Relaxed structures: MoSSe on WTeS

In the stack, the two sheets are strained by up to about 3% to share a cell.

The stack (Mo7S14Se7Te7W7), relaxed in r2SCAN+rVV10:
42
Lattice="8.7187 0 0 -4.3593 7.5506 0 0 0 24.0613" pbc="T T F"
Te 3.737 0.719 6.978
Te 0.623 1.798 6.978
Te 6.228 2.877 6.978
Te 3.114 3.955 6.978
Te 0 5.034 6.977
Te -3.114 6.113 6.978
Te 2.491 7.191 6.978
W 0 0 8.898
W 5.605 1.078 8.896
W 2.491 2.157 8.896
W -0.623 3.234 8.896
W 4.983 4.315 8.897
W 1.869 5.394 8.896
W -1.247 6.473 8.897
S 3.737 0.72 10.396
S 0.626 1.798 10.391
S 6.228 2.874 10.395
S 3.114 3.958 10.391
S -0.002 5.033 10.383
S -3.114 6.111 10.396
S 2.488 7.192 10.394
Se 5.293 0.89 13.86
Se -0.317 1.969 13.864
Se 2.8 3.042 13.864
Se 5.915 4.126 13.862
Se 0.313 5.205 13.869
Se 3.424 6.28 13.862
Se -2.18 7.363 13.861
Mo 0.31 0.17 15.537
Mo 3.424 1.248 15.539
Mo 6.537 2.328 15.539
Mo 0.932 3.406 15.539
Mo 4.046 4.484 15.538
Mo -1.559 5.564 15.539
Mo 1.557 6.643 15.539
S 5.292 0.888 17.044
S -0.313 1.968 17.044
S 2.801 3.047 17.044
S 5.915 4.125 17.044
S 0.31 5.204 17.044
S 3.424 6.282 17.043
S -2.181 7.361 17.045
